Relaxed point defects in Zr3AlC (Cmcm)

Each is one defect in a periodic cell, named by the atoms that it adds and removes. Nearby atoms may have rearranged, and its site needn't be the most stable one. Unless it was free, the lattice is the bulk crystal's, which may come from another functional.

Mn in place of one Zr atom (Al12C12MnZr35, net moment 2.5 μB), relaxed in r2SCAN:
60
Lattice="-10.2271 0 0 5.1135 5.8357 9.1504 0 23.343 18.3009" pbc="T T T"
C 0 0.01 0.01
Al -5.114 2.916 2.288
Zr -6.835 4.332 4.173
Zr -3.392 4.332 4.173
Zr 0 4.352 4.262
C -8.518 5.838 4.592
C -5.114 5.821 4.572
C -1.709 5.838 4.592
Zr -5.114 5.327 6.865
Zr -1.711 5.327 6.878
Zr 1.711 5.327 6.878
Zr -6.807 7.342 8.769
Zr -3.42 7.342 8.769
Zr 0 7.34 8.759
C -6.798 11.655 9.149
C -3.429 11.655 9.149
C -1.707 5.85 9.16
C 1.707 5.85 9.16
C 0 11.648 9.15
Zr -1.723 10.159 9.528
Zr 1.723 10.159 9.528
Mn -5.114 10.285 9.477
Al -3.547 8.807 11.391
Al 3.547 8.807 11.391
Zr -6.785 12.136 11.431
Zr -3.442 12.136 11.431
Zr 0 12.164 11.433
Al -8.506 14.545 11.437
Al -1.722 14.545 11.437
Al -5.114 14.556 11.433
Zr -6.819 16.019 13.341
Zr -3.408 16.019 13.341
Zr 0 16.032 13.32
C -5.114 17.503 13.737
Zr -5.114 13.165 14.121
Zr -1.703 13.151 14.107
Zr 1.703 13.151 14.107
Al -3.381 14.601 16.009
Al 0 14.607 16.01
Al 3.381 14.601 16.009
Zr -5.114 16.977 16.015
Zr -1.683 16.979 16.014
Zr 1.683 16.979 16.014
Al -5.114 20.437 16.043
Zr -3.401 18.976 17.92
Zr 0 18.959 17.923
Zr 3.401 18.976 17.92
Zr -5.114 21.869 18.711
Zr -1.709 21.857 18.684
Zr 1.709 21.857 18.684
Zr 0 23.811 20.601
Zr -6.86 23.914 20.588
Zr -3.368 23.914 20.588
C -3.408 23.344 22.874
C 3.408 23.344 22.874
Zr -5.114 24.843 23.258
Zr -1.7 24.837 23.263
Zr 1.7 24.837 23.263
Al -3.41 26.276 25.166
Al 3.41 26.276 25.166

Mn in place of one Al atom (Al11C12MnZr36, net moment 1.5 μB), relaxed in r2SCAN:
60
Lattice="-10.2271 0 0 5.1135 5.8357 9.1504 0 23.343 18.3009" pbc="T T T"
Al -8.511 2.904 2.288
Al -5.114 2.892 2.288
Al -1.716 2.904 2.288
Zr 0 4.333 4.196
Zr -6.817 4.35 4.188
Zr -3.41 4.35 4.188
C -8.527 5.827 4.579
C -1.701 5.827 4.579
Zr -5.114 5.341 6.854
Zr -1.706 5.317 6.865
Zr 1.706 5.317 6.865
Zr -6.823 7.325 8.761
Zr -3.404 7.325 8.761
Zr 0 7.317 8.761
C -5.114 5.854 9.143
C -6.814 11.663 9.147
C -3.413 11.663 9.147
C 0 11.678 9.157
Zr -5.114 10.169 9.53
Zr -1.703 10.186 9.538
Zr 1.703 10.186 9.538
Zr -6.784 12.18 11.438
Zr -3.443 12.18 11.438
Zr 0 12.202 11.438
Al -8.493 14.567 11.438
Al -1.734 14.567 11.438
Zr -6.795 16.012 13.327
Zr -3.433 16.012 13.327
Zr 0 16.005 13.334
C 0 11.678 13.719
C -8.522 17.502 13.724
C -1.705 17.502 13.724
Zr -5.114 13.165 14.105
Zr -1.717 13.165 14.106
Zr 1.717 13.165 14.106
Al -3.413 14.615 16.02
Al 0 14.599 16.006
Al 3.413 14.615 16.02
Zr -5.114 17.013 16.022
Zr -1.706 16.989 16.011
Zr 1.706 16.989 16.011
Zr -6.83 19.001 17.921
Zr -3.397 19.001 17.921
Zr 0 19.001 17.921
C -6.818 23.338 18.303
C -3.409 23.338 18.303
Zr -5.114 21.841 18.693
Zr -1.681 21.848 18.7
Zr 1.681 21.848 18.7
Mn 0 20.429 20.588
Zr -6.819 23.851 20.588
Zr -3.408 23.851 20.588
Zr 0 23.872 20.588
C 0 23.361 22.884
Zr -5.114 24.825 23.265
Zr -1.71 24.832 23.266
Zr 1.71 24.832 23.266
Al -3.413 26.287 25.157
Al 0 26.271 25.171
Al 3.413 26.287 25.157

Mn in place of one C atom (Al12C11MnZr36), relaxed in r2SCAN:
60
Lattice="-10.2271 0 0 5.1135 5.8357 9.1504 0 23.343 18.3009" pbc="T T T"
C -6.754 0 0
C -3.473 0 0
Mn 0 0 0
Al -8.498 2.929 2.31
Al -5.114 2.891 2.291
Al -1.729 2.929 2.31
Zr 0 4.342 4.195
Zr -6.824 4.355 4.189
Zr -3.403 4.355 4.189
Zr -5.114 5.269 6.759
Zr -1.699 5.325 6.844
Zr 1.699 5.325 6.844
Al -5.114 8.739 6.877
Zr 0 7.336 8.749
Zr -3.257 7.397 8.771
Zr 3.257 7.397 8.771
C -6.808 11.671 9.15
C -3.419 11.671 9.15
C 0 11.671 9.15
Zr -5.114 10.167 9.542
Zr -1.717 10.181 9.537
Zr 1.717 10.181 9.537
Zr -6.801 12.205 11.434
Zr -3.426 12.205 11.434
Zr 0 12.18 11.424
Al -8.545 14.556 11.468
Al -1.682 14.556 11.468
Zr 0 16.022 13.345
Zr -6.819 16.008 13.351
Zr -3.408 16.008 13.351
C -3.41 11.681 13.716
C 0 11.684 13.685
C 3.41 11.681 13.716
C -8.524 17.498 13.735
C -1.704 17.498 13.735
C -5.114 17.495 13.767
Zr -5.114 13.157 14.106
Zr -1.706 13.171 14.1
Zr 1.706 13.171 14.1
Al -3.432 14.623 15.983
Al 3.432 14.623 15.983
Zr -5.114 16.999 16.028
Zr -1.688 16.973 16.017
Zr 1.688 16.973 16.017
Zr -6.83 18.998 17.914
Zr -3.397 18.998 17.914
Zr 0 19.012 17.91
Zr -8.37 21.782 18.681
Zr -5.114 21.843 18.703
Zr -1.857 21.782 18.681
Al 0 20.439 20.575
Zr -6.813 23.853 20.607
Zr -3.414 23.853 20.607
Zr 0 23.91 20.692
Zr -5.114 24.836 23.256
Zr -1.711 24.824 23.262
Zr 1.711 24.824 23.262
Al -3.384 26.249 25.141
Al 3.384 26.249 25.141
Al 0 26.287 25.16
